Relaxed surfaces of Mn2As (P4/nmm)

Miller indices refer to the conventional cell with roughly a = 3.8 Å, c = 6.3 Å. A slab's termination, or an adsorbate's site, needn't be the most stable one. Unless it was free, the lattice is the bulk crystal's, which may come from another functional.

A (001) slab (4 As and 8 Mn atoms), relaxed in RPBE:
12
Lattice="3.7281 0 0 0 3.7281 0 0 0 24.6464" pbc="T T F"
Mn 2.796 2.796 7.339
As 0.932 0.932 7.36
Mn 2.796 0.932 9.199
Mn 0.932 2.796 9.199
As 2.796 2.796 10.894
Mn 0.932 0.932 11.256
Mn 2.796 2.796 13.391
As 0.932 0.932 13.753
Mn 2.796 0.932 15.447
Mn 0.932 2.796 15.447
Mn 0.932 0.932 17.307
As 2.796 2.796 17.286

A (001) slab with C added as an adsorbate (16 As, 1 C and 32 Mn atoms, net moment 0.8 μB), relaxed in RPBE with the first 24 atoms held:
49
Lattice="7.4563 0 0 0 7.4563 0 0 0 24.6464" pbc="T T F"
As 0.932 0.932 6.11
As 4.66 0.932 6.11
Mn 2.796 2.796 6.089
Mn 6.524 2.796 6.089
As 0.932 4.66 6.11
As 4.66 4.66 6.11
Mn 2.796 6.524 6.089
Mn 6.524 6.524 6.089
Mn 2.796 0.932 7.949
Mn 6.524 0.932 7.949
Mn 0.932 2.796 7.949
Mn 4.66 2.796 7.949
Mn 2.796 4.66 7.949
Mn 6.524 4.66 7.949
Mn 0.932 6.524 7.949
Mn 4.66 6.524 7.949
As 2.796 2.796 9.644
As 6.524 2.796 9.644
As 2.796 6.524 9.644
As 6.524 6.524 9.644
Mn 0.932 0.932 10.006
Mn 4.66 0.932 10.006
Mn 0.932 4.66 10.006
Mn 4.66 4.66 10.006
Mn 2.79 6.525 12.137
Mn 6.532 6.525 12.137
Mn 2.774 2.796 12.154
Mn 6.548 2.796 12.154
As 4.661 0.949 12.491
As 0.933 0.962 12.527
As 0.933 4.63 12.527
As 4.661 4.644 12.491
Mn 4.66 6.524 14.135
Mn 2.808 0.928 14.21
Mn 6.514 0.927 14.21
Mn 4.662 2.796 14.169
Mn 2.808 4.664 14.209
Mn 6.514 4.665 14.21
Mn 0.934 6.524 14.163
Mn 0.932 2.796 14.325
Mn 4.66 0.828 16.017
Mn 4.66 4.761 16.016
As 2.8 6.523 16.026
As 6.522 6.523 16.025
Mn 0.933 0.864 16.074
Mn 0.933 4.726 16.074
As 3.043 2.795 16.182
As 6.275 2.795 16.186
C 0.93 2.795 16.347

A (001) slab with O added as an adsorbate (16 As, 32 Mn and 1 O atoms, net moment 0.2 μB), relaxed in RPBE with the first 24 atoms held:
49
Lattice="7.4563 0 0 0 7.4563 0 0 0 24.6464" pbc="T T F"
As 0.932 0.932 6.11
As 4.66 0.932 6.11
Mn 2.796 2.796 6.089
Mn 6.524 2.796 6.089
As 0.932 4.66 6.11
As 4.66 4.66 6.11
Mn 2.796 6.524 6.089
Mn 6.524 6.524 6.089
Mn 2.796 0.932 7.949
Mn 6.524 0.932 7.949
Mn 0.932 2.796 7.949
Mn 4.66 2.796 7.949
Mn 2.796 4.66 7.949
Mn 6.524 4.66 7.949
Mn 0.932 6.524 7.949
Mn 4.66 6.524 7.949
As 2.796 2.796 9.644
As 6.524 2.796 9.644
As 2.796 6.524 9.644
As 6.524 6.524 9.644
Mn 0.932 0.932 10.006
Mn 4.66 0.932 10.006
Mn 0.932 4.66 10.006
Mn 4.66 4.66 10.006
Mn 2.793 2.793 12.132
Mn 6.534 2.793 12.131
Mn 2.793 6.534 12.131
Mn 6.534 6.534 12.131
As 0.935 0.935 12.503
As 4.663 0.935 12.515
As 0.935 4.663 12.515
As 4.663 4.663 12.49
Mn 2.782 0.935 14.208
Mn 6.544 0.935 14.207
Mn 0.935 2.782 14.208
Mn 4.663 2.806 14.173
Mn 2.806 4.663 14.173
Mn 6.521 4.663 14.173
Mn 0.935 6.544 14.207
Mn 4.663 6.521 14.173
Mn 4.663 0.935 16.045
As 2.815 2.815 15.972
As 6.511 2.814 15.973
Mn 0.935 4.663 16.045
Mn 4.664 4.664 16.019
As 2.814 6.511 15.973
As 6.512 6.512 15.974
Mn 0.935 0.935 16.215
O 0.941 0.941 17.852

A (001) slab (16 As and 32 Mn atoms, net moment 0.2 μB), relaxed in RPBE with the first 24 atoms held:
48
Lattice="7.4563 0 0 0 7.4563 0 0 0 24.6464" pbc="T T F"
As 0.932 0.932 6.11
As 4.66 0.932 6.11
Mn 2.796 2.796 6.089
Mn 6.524 2.796 6.089
As 0.932 4.66 6.11
As 4.66 4.66 6.11
Mn 2.796 6.524 6.089
Mn 6.524 6.524 6.089
Mn 2.796 0.932 7.949
Mn 6.524 0.932 7.949
Mn 0.932 2.796 7.949
Mn 4.66 2.796 7.949
Mn 2.796 4.66 7.949
Mn 6.524 4.66 7.949
Mn 0.932 6.524 7.949
Mn 4.66 6.524 7.949
As 2.796 2.796 9.644
As 6.524 2.796 9.644
As 2.796 6.524 9.644
As 6.524 6.524 9.644
Mn 0.932 0.932 10.006
Mn 4.66 0.932 10.006
Mn 0.932 4.66 10.006
Mn 4.66 4.66 10.006
Mn 2.804 2.804 12.141
Mn 6.527 2.805 12.141
Mn 2.805 6.527 12.141
Mn 6.527 6.527 12.141
As 0.938 0.938 12.504
As 4.666 0.938 12.504
As 0.938 4.666 12.504
As 4.666 4.666 12.503
Mn 2.802 0.939 14.198
Mn 6.531 0.939 14.197
Mn 0.939 2.802 14.198
Mn 4.667 2.803 14.196
Mn 2.803 4.667 14.196
Mn 6.531 4.667 14.196
Mn 0.939 6.531 14.197
Mn 4.667 6.531 14.196
As 2.804 2.804 16.027
As 6.531 2.804 16.027
As 2.804 6.531 16.027
As 6.531 6.531 16.028
Mn 0.939 0.939 16.06
Mn 4.667 0.939 16.056
Mn 0.939 4.667 16.056
Mn 4.667 4.667 16.06
